Relaxed structures: Im-3m Li(110) on P63/mmc Ti3SiC2(0001)

14 cells of Li(110) on 15 of Ti3SiC2(0001), with [1-15] along [1-210]; the film is strained by +2.1% and +0.1% in the plane and −0.9% along its normal. The learned potential PET-MAD placed the film on the substrate, for up to three pairs of terminations. DFT then relaxed up to 6 Å on each side of the interface, with the rest of the substrate held and the rest of the film rigid, and the same atoms of each slab alone.

The interface (C60Li70Si30Ti90), relaxed in r2SCAN+rVV10:
250
Lattice="-4.5992 -7.9661 0 10.7315 -7.9661 0 0 0 40.32" pbc="T T F"
Ti 3.064 -12.392 6.573
Ti 6.13 -12.392 6.573
Ti -1.535 -9.736 6.573
Ti 1.531 -9.736 6.573
Ti 4.597 -9.736 6.573
Ti 7.663 -9.736 6.573
Ti -3.068 -7.081 6.573
Ti -0.002 -7.081 6.573
Ti 3.064 -7.081 6.573
Ti 6.13 -7.081 6.573
Ti 9.196 -7.081 6.573
Ti -1.535 -4.426 6.573
Ti 1.531 -4.426 6.573
Ti 4.597 -4.426 6.573
Ti -0.002 -1.77 6.573
C 6.131 -14.163 7.618
C 1.532 -11.508 7.618
C 4.598 -11.508 7.618
C 7.664 -11.508 7.618
C -3.067 -8.852 7.618
C -0.001 -8.852 7.618
C 3.065 -8.852 7.618
C 6.131 -8.852 7.618
C 9.197 -8.852 7.618
C -1.534 -6.197 7.618
C 1.532 -6.197 7.618
C 4.598 -6.197 7.618
C 7.664 -6.197 7.618
C -0.001 -3.542 7.618
C 3.065 -3.542 7.618
Ti 4.597 -13.276 8.932
Ti 7.663 -13.276 8.932
Ti -0.002 -10.621 8.932
Ti 3.064 -10.621 8.932
Ti 6.13 -10.621 8.932
Ti 9.196 -10.621 8.932
Ti -1.535 -7.966 8.932
Ti 1.531 -7.966 8.932
Ti 4.597 -7.966 8.932
Ti 7.663 -7.966 8.932
Ti 10.729 -7.966 8.932
Ti -0.002 -5.31 8.932
Ti 3.064 -5.31 8.932
Ti 6.13 -5.31 8.932
Ti 1.531 -2.655 8.932
C 3.066 -12.393 10.208
C 6.133 -12.393 10.208
C -1.533 -9.738 10.208
C 1.533 -9.738 10.208
C 4.6 -9.738 10.208
C 7.666 -9.738 10.208
C -3.066 -7.082 10.208
C 0 -7.082 10.208
C 3.066 -7.082 10.208
C 6.133 -7.082 10.208
C 9.199 -7.082 10.208
C -1.533 -4.427 10.208
C 1.533 -4.427 10.208
C 4.599 -4.427 10.208
C 0 -1.772 10.208
Ti 6.132 -14.162 11.307
Ti 1.533 -11.507 11.307
Ti 4.599 -11.507 11.307
Ti 7.665 -11.507 11.307
Ti -3.066 -8.851 11.307
Ti 0 -8.851 11.307
Ti 3.066 -8.851 11.307
Ti 6.132 -8.851 11.307
Ti 9.198 -8.851 11.307
Ti -1.533 -6.196 11.307
Ti 1.533 -6.196 11.307
Ti 4.599 -6.196 11.307
Ti 7.665 -6.196 11.307
Ti 0 -3.54 11.307
Ti 3.066 -3.541 11.307
Si 4.599 -13.277 13.331
Si 0 -10.621 13.331
Si 3.066 -10.621 13.331
Si 6.132 -10.621 13.331
Si -1.533 -7.966 13.331
Si 1.533 -7.966 13.331
Si 4.599 -7.966 13.331
Si 7.665 -7.966 13.331
Si -3.066 -5.311 13.331
Si 0 -5.311 13.331
Si 3.066 -5.311 13.331
Si 6.132 -5.311 13.331
Si -1.533 -2.655 13.331
Si 1.533 -2.655 13.331
Si 0 0 13.331
Ti 6.132 -14.162 15.355
Ti 1.533 -11.507 15.355
Ti 4.599 -11.507 15.355
Ti 7.665 -11.507 15.355
Ti -3.066 -8.851 15.355
Ti 0 -8.851 15.355
Ti 3.066 -8.851 15.355
Ti 6.132 -8.851 15.355
Ti 9.198 -8.851 15.355
Ti -1.533 -6.196 15.355
Ti 1.533 -6.196 15.355
Ti 4.599 -6.196 15.355
Ti 7.665 -6.196 15.355
Ti 0 -3.54 15.355
Ti 3.066 -3.541 15.355
C 3.066 -12.392 16.464
C 6.132 -12.392 16.464
C -1.533 -9.736 16.464
C 1.533 -9.736 16.464
C 4.599 -9.736 16.464
C 7.665 -9.736 16.464
C -3.066 -7.081 16.464
C 0 -7.081 16.464
C 3.066 -7.081 16.464
C 6.132 -7.081 16.464
C 9.198 -7.081 16.464
C -1.533 -4.426 16.464
C 1.533 -4.426 16.464
C 4.599 -4.426 16.464
C 0 -1.77 16.464
Ti 4.59 -13.267 17.726
Ti -0.002 -10.625 17.745
Ti 3.072 -10.626 17.73
Ti 6.138 -10.622 17.741
Ti 9.197 -10.62 17.736
Ti -1.526 -7.974 17.741
Ti 1.522 -7.964 17.73
Ti 4.605 -7.967 17.725
Ti 7.656 -7.971 17.737
Ti -3.066 -5.315 17.725
Ti 0.005 -5.309 17.743
Ti 3.063 -5.304 17.74
Ti 6.135 -5.315 17.742
Ti 1.543 -2.663 17.747
Ti -0.003 -0.005 17.718
C 6.129 -14.165 18.992
C 4.607 -11.51 19.019
C 7.656 -11.509 19.035
C -3.051 -8.866 19.012
C 3.058 -8.852 19.004
C 6.152 -8.86 19.038
C 9.184 -8.86 19.032
C 0.001 -8.849 19.027
C -1.534 -6.208 19.011
C 1.527 -6.191 19.018
C 4.596 -6.196 19.047
C 7.65 -6.183 19.01
C 3.072 -3.553 19.028
C 0.011 -3.535 19.025
C 1.529 -11.512 19.056
Ti 3.085 -12.369 20.142
Ti 6.139 -12.425 20.118
Ti 1.555 -9.737 20.098
Ti 4.613 -9.72 20.09
Ti -3.083 -7.1 20.086
Ti 3.054 -7.093 20.077
Ti 6.13 -7.112 20.136
Ti 9.18 -7.058 20.062
Ti -1.54 -4.432 20.082
Ti 4.612 -4.441 20.12
Ti 0.004 -1.749 20.098
Ti 7.673 -9.763 20.177
Ti -1.523 -9.746 20.162
Ti 0 -7.073 20.159
Ti 1.532 -4.436 20.178
Si 5.823 -15.493 22.247
Si 4.587 -13.278 22.152
Si 5.718 -10.927 22.208
Si 3.281 -10.19 22.237
Si 0.645 -8.593 22.239
Si -1.739 -8.001 22.177
Si 7.781 -7.962 22.152
Si 4.345 -7.913 22.204
Si -2.768 -5.582 22.212
Si 6.627 -5.635 22.244
Si -0.277 -5.12 22.2
Si 3.215 -3.905 22.227
Si -1.257 -2.8 22.166
Si 1.472 -2.23 22.24
Si 2.015 -6.346 22.33
Li 0.976 -11.135 22.862
Li 7.634 -9.96 23.745
Li 4.199 -5.64 23.833
Li 6.218 -12.709 24.013
Li -1.27 -9.754 24.012
Li 6.184 -7.386 24.043
Li 1.423 -4.251 24.032
Li 3.183 -12.238 24.061
Li 2.401 -8.414 24.101
Li -0.065 -6.916 24.051
Li -0.196 -1.503 24.128
Li -3.123 -7.216 24.205
Li 8.935 -6.933 24.254
Li -1.58 -4.395 24.26
Li 4.786 -9.86 24.413
Li 4.064 -3.845 26.541
Li 2.465 -10.633 26.629
Li 7.688 -8.56 26.634
Li 6.28 -5.869 26.614
Li 6.978 -11.626 26.667
Li 0.344 -8.477 26.692
Li 3.701 -7.494 26.672
Li 1.284 -5.344 26.721
Li 1.972 -1.584 26.693
Li 6.031 -15.363 26.772
Li 4.413 -13 26.762
Li -1.813 -6.158 26.775
Li -0.77 -2.861 26.762
Li 6.726 -13.595 29.11
Li 1.907 -12.457 29.11
Li 4.754 -11.319 29.11
Li -0.064 -10.181 29.11
Li 7.602 -10.181 29.11
Li 2.783 -9.043 29.11
Li -2.035 -7.905 29.11
Li 5.63 -7.905 29.11
Li 0.812 -6.767 29.11
Li 8.478 -6.767 29.11
Li 3.659 -5.629 29.11
Li -1.159 -4.491 29.11
Li 1.688 -3.353 29.11
Li -0.283 -1.077 29.11
Li 6.285 -15.297 31.51
Li 4.314 -13.021 31.51
Li 7.161 -11.883 31.51
Li 2.343 -10.745 31.51
Li 5.19 -9.607 31.51
Li 0.372 -8.469 31.51
Li 8.037 -8.47 31.51
Li 3.219 -7.331 31.51
Li -1.599 -6.193 31.51
Li 6.066 -6.193 31.51
Li 1.248 -5.055 31.51
Li 4.095 -3.917 31.51
Li -0.723 -2.779 31.51
Li 2.124 -1.641 31.51
Li 6.709 -13.582 33.856
Li 1.891 -12.444 33.856
Li 4.738 -11.306 33.856
Li -0.08 -10.168 33.856
Li 7.585 -10.168 33.856
Li 2.767 -9.03 33.856
Li -2.051 -7.892 33.856
Li 5.614 -7.892 33.856
Li 0.796 -6.754 33.856
Li 8.461 -6.754 33.856
Li 3.643 -5.616 33.856
Li -1.175 -4.478 33.856
Li 1.672 -3.34 33.856
Li -0.299 -1.064 33.856

The strained slab of Im-3m Li(110) alone (Li70), relaxed in r2SCAN+rVV10:
70
Lattice="-4.5992 -7.9661 0 10.7315 -7.9661 0 0 0 23.04" pbc="T T F"
Li 6.76 -13.602 6.776
Li 1.942 -12.464 6.776
Li 4.789 -11.326 6.776
Li -0.029 -10.188 6.776
Li 7.636 -10.188 6.776
Li 2.818 -9.05 6.776
Li -2 -7.912 6.776
Li 5.665 -7.912 6.776
Li 0.847 -6.774 6.776
Li 8.512 -6.774 6.776
Li 3.694 -5.636 6.776
Li -1.124 -4.498 6.776
Li 1.723 -3.36 6.776
Li -0.248 -1.084 6.776
Li 6.336 -15.318 9.121
Li 4.364 -13.042 9.121
Li 7.212 -11.904 9.121
Li 2.393 -10.766 9.121
Li 5.241 -9.628 9.121
Li 0.422 -8.49 9.121
Li 8.088 -8.49 9.121
Li 3.269 -7.352 9.121
Li -1.549 -6.214 9.121
Li 6.117 -6.214 9.121
Li 1.298 -5.076 9.121
Li 4.146 -3.938 9.121
Li -0.673 -2.8 9.121
Li 2.174 -1.662 9.121
Li 6.778 -13.617 11.517
Li 1.96 -12.479 11.517
Li 4.807 -11.341 11.517
Li -0.012 -10.203 11.517
Li 7.654 -10.203 11.517
Li 2.836 -9.065 11.517
Li -1.983 -7.927 11.517
Li 5.683 -7.927 11.517
Li 0.864 -6.789 11.517
Li 8.53 -6.789 11.517
Li 3.712 -5.651 11.517
Li -1.107 -4.513 11.517
Li 1.741 -3.374 11.517
Li -0.231 -1.098 11.517
Li 6.338 -15.319 13.917
Li 4.366 -13.043 13.917
Li 7.213 -11.905 13.917
Li 2.395 -10.767 13.917
Li 5.242 -9.629 13.917
Li 0.424 -8.491 13.917
Li 8.09 -8.491 13.917
Li 3.271 -7.353 13.917
Li -1.547 -6.215 13.917
Li 6.119 -6.215 13.917
Li 1.3 -5.077 13.917
Li 4.147 -3.939 13.917
Li -0.671 -2.801 13.917
Li 2.176 -1.663 13.917
Li 6.761 -13.603 16.264
Li 1.943 -12.466 16.264
Li 4.79 -11.328 16.264
Li -0.028 -10.189 16.264
Li 7.638 -10.19 16.264
Li 2.819 -9.052 16.264
Li -1.999 -7.913 16.264
Li 5.666 -7.913 16.264
Li 0.848 -6.775 16.264
Li 8.514 -6.775 16.264
Li 3.695 -5.637 16.264
Li -1.123 -4.499 16.264
Li 1.724 -3.361 16.264
Li -0.247 -1.085 16.264

The interface (C60Li70Si30Ti90), relaxed in r2SCAN+rVV10:
250
Lattice="-4.5992 -7.9661 0 10.7315 -7.9661 0 0 0 40.96" pbc="T T F"
Si 4.604 -13.269 6.534
Si 0.004 -10.613 6.534
Si 3.071 -10.614 6.534
Si 6.137 -10.613 6.534
Si -4.595 -7.958 6.534
Si -1.529 -7.958 6.534
Si 1.538 -7.958 6.534
Si 4.604 -7.958 6.534
Si 7.67 -7.958 6.534
Si -3.062 -5.303 6.534
Si 0.004 -5.303 6.534
Si 3.071 -5.303 6.534
Si 6.137 -5.303 6.534
Si -1.529 -2.647 6.534
Si 1.538 -2.647 6.534
Ti 6.133 -14.161 8.675
Ti 1.533 -11.506 8.675
Ti 4.6 -11.506 8.675
Ti 7.666 -11.506 8.675
Ti -3.066 -8.85 8.675
Ti 0 -8.85 8.675
Ti 3.066 -8.85 8.675
Ti 6.133 -8.85 8.675
Ti 9.199 -8.85 8.675
Ti -1.533 -6.195 8.675
Ti 1.533 -6.195 8.675
Ti 4.6 -6.195 8.675
Ti 7.666 -6.195 8.675
Ti 0 -3.539 8.675
Ti 3.067 -3.539 8.675
C 3.066 -12.392 9.793
C 6.133 -12.392 9.793
C -1.533 -9.737 9.793
C 1.533 -9.737 9.793
C 4.599 -9.737 9.793
C 7.665 -9.737 9.793
C -3.066 -7.081 9.793
C 0 -7.081 9.793
C 3.066 -7.082 9.793
C 6.133 -7.082 9.793
C 9.199 -7.082 9.793
C -1.533 -4.426 9.793
C 1.533 -4.426 9.793
C 4.599 -4.426 9.793
C 0 -1.771 9.793
Ti 4.599 -13.276 11.068
Ti 0 -10.621 11.068
Ti 3.066 -10.621 11.068
Ti 6.132 -10.621 11.068
Ti -1.533 -7.965 11.068
Ti 1.533 -7.965 11.068
Ti 4.599 -7.965 11.068
Ti 7.665 -7.965 11.068
Ti -3.066 -5.31 11.068
Ti 0 -5.31 11.068
Ti 3.066 -5.31 11.068
Ti 6.132 -5.31 11.068
Ti -1.533 -2.655 11.068
Ti 1.533 -2.655 11.068
Ti 0 0.001 11.068
C 6.132 -14.162 12.355
C 1.533 -11.507 12.355
C 4.599 -11.507 12.355
C 7.665 -11.507 12.355
C -3.066 -8.851 12.355
C 0 -8.851 12.355
C 3.066 -8.851 12.355
C 6.132 -8.851 12.355
C 9.198 -8.851 12.355
C -1.533 -6.196 12.355
C 1.533 -6.196 12.355
C 4.599 -6.196 12.355
C 7.665 -6.196 12.355
C 0 -3.54 12.355
C 3.066 -3.541 12.355
Ti 3.066 -12.392 13.464
Ti 6.132 -12.392 13.464
Ti -1.533 -9.736 13.464
Ti 1.533 -9.736 13.464
Ti 4.599 -9.736 13.464
Ti 7.665 -9.736 13.464
Ti -3.066 -7.081 13.464
Ti 0 -7.081 13.464
Ti 3.066 -7.081 13.464
Ti 6.132 -7.081 13.464
Ti 9.198 -7.081 13.464
Ti -1.533 -4.426 13.464
Ti 1.533 -4.426 13.464
Ti 4.599 -4.426 13.464
Ti 0 -1.77 13.464
Si 4.599 -13.277 15.488
Si 0 -10.621 15.488
Si 3.066 -10.621 15.488
Si 6.132 -10.621 15.488
Si -1.533 -7.966 15.488
Si 1.533 -7.966 15.488
Si 4.599 -7.966 15.488
Si 7.665 -7.966 15.488
Si -3.066 -5.311 15.488
Si 0 -5.311 15.488
Si 3.066 -5.311 15.488
Si 6.132 -5.311 15.488
Si -1.533 -2.655 15.488
Si 1.533 -2.655 15.488
Si 0 0 15.488
Ti 3.066 -12.392 17.511
Ti 6.132 -12.392 17.511
Ti -1.533 -9.736 17.511
Ti 1.533 -9.736 17.511
Ti 4.599 -9.736 17.511
Ti 7.665 -9.736 17.511
Ti -3.066 -7.081 17.511
Ti 0 -7.081 17.511
Ti 3.066 -7.081 17.511
Ti 6.132 -7.081 17.511
Ti 9.198 -7.081 17.511
Ti -1.533 -4.426 17.511
Ti 1.533 -4.426 17.511
Ti 4.599 -4.426 17.511
Ti 0 -1.77 17.511
C 6.132 -14.163 18.613
C 1.534 -11.505 18.613
C 4.6 -11.504 18.614
C 7.664 -11.506 18.613
C -3.067 -8.854 18.615
C -0.001 -8.852 18.614
C 9.197 -8.852 18.613
C 3.067 -8.849 18.614
C 6.133 -8.848 18.614
C -1.534 -6.198 18.614
C 1.532 -6.196 18.616
C 4.6 -6.194 18.616
C 7.665 -6.194 18.613
C -0.002 -3.543 18.615
C 3.066 -3.542 18.616
Ti 4.6 -13.273 19.873
Ti 0 -10.623 19.878
Ti 3.068 -10.616 19.876
Ti 6.133 -10.613 19.876
Ti -1.535 -7.97 19.877
Ti 1.533 -7.968 19.877
Ti 4.6 -7.959 19.879
Ti 7.666 -7.962 19.876
Ti -3.067 -5.311 19.875
Ti -0.003 -5.318 19.878
Ti 3.064 -5.312 19.88
Ti 6.134 -5.305 19.878
Ti -1.535 -2.659 19.876
Ti 1.529 -2.663 19.878
Ti -0.002 -0.003 19.874
C 3.074 -12.383 21.19
C 6.131 -12.388 21.192
C -1.537 -9.74 21.199
C 1.537 -9.734 21.192
C 4.607 -9.724 21.196
C 7.663 -9.728 21.2
C -3.073 -7.087 21.195
C -0.005 -7.088 21.195
C 3.072 -7.08 21.201
C 6.137 -7.063 21.201
C 9.201 -7.084 21.191
C -1.541 -4.433 21.197
C 1.531 -4.439 21.203
C 4.601 -4.416 21.2
C -0.005 -1.789 21.195
Ti 6.125 -14.157 22.232
Ti 1.548 -11.499 22.238
Ti 4.604 -11.488 22.237
Ti 7.653 -11.495 22.23
Ti -3.083 -8.864 22.234
Ti 0 -8.861 22.237
Ti 3.069 -8.851 22.243
Ti 9.207 -8.861 22.232
Ti 6.131 -8.816 22.243
Ti -1.548 -6.208 22.236
Ti 1.527 -6.224 22.245
Ti 4.597 -6.169 22.248
Ti 7.688 -6.182 22.234
Ti -0.007 -3.576 22.242
Ti 3.055 -3.541 22.244
Li 5.102 -12.995 24.841
Li 3.146 -10.712 24.812
Li -1.601 -9.493 24.808
Li 1.294 -8.445 24.826
Li 4.086 -7.431 24.843
Li -3.523 -7.22 24.832
Li 2.105 -4.896 24.833
Li 4.84 -3.753 24.829
Li 8.203 -12.05 24.9
Li 6.101 -9.854 24.874
Li 8.696 -8.136 24.889
Li -0.536 -6.222 24.862
Li 6.678 -5.961 24.86
Li 0.076 -2.424 24.853
Li 8.452 -10.106 27.336
Li 6.442 -7.825 27.333
Li 4.464 -5.51 27.345
Li -0.273 -4.42 27.348
Li 4.709 -14.617 27.424
Li 2.742 -12.37 27.374
Li 5.609 -11.314 27.423
Li 0.782 -10.099 27.363
Li 3.648 -9.046 27.386
Li -1.174 -7.824 27.363
Li 1.701 -6.734 27.36
Li -3.149 -5.579 27.415
Li 2.507 -3.197 27.368
Li 0.549 -0.919 27.411
Li 5.173 -12.949 29.787
Li 8.02 -11.811 29.787
Li 3.202 -10.673 29.787
Li -1.616 -9.535 29.787
Li 6.049 -9.535 29.787
Li 1.231 -8.397 29.787
Li 8.896 -8.397 29.787
Li -3.587 -7.259 29.787
Li 4.078 -7.259 29.787
Li -0.74 -6.121 29.787
Li 6.925 -6.121 29.787
Li 2.107 -4.983 29.787
Li 4.954 -3.845 29.787
Li 0.136 -2.707 29.787
Li 4.733 -14.652 32.187
Li 2.762 -12.376 32.187
Li 5.609 -11.238 32.187
Li 0.791 -10.099 32.187
Li 8.456 -10.1 32.187
Li 3.638 -8.961 32.187
Li -1.18 -7.823 32.187
Li 6.485 -7.824 32.187
Li 1.667 -6.685 32.187
Li -3.151 -5.547 32.187
Li 4.514 -5.548 32.187
Li -0.304 -4.409 32.187
Li 2.543 -3.271 32.187
Li 0.572 -0.995 32.187
Li 5.157 -12.936 34.534
Li 8.004 -11.798 34.534
Li 3.186 -10.66 34.534
Li -1.632 -9.522 34.534
Li 6.033 -9.522 34.534
Li 1.215 -8.384 34.534
Li 8.88 -8.384 34.534
Li -3.603 -7.246 34.534
Li 4.062 -7.246 34.534
Li -0.756 -6.108 34.534
Li 6.909 -6.108 34.534
Li 2.091 -4.97 34.534
Li 4.938 -3.832 34.534
Li 0.12 -2.694 34.534
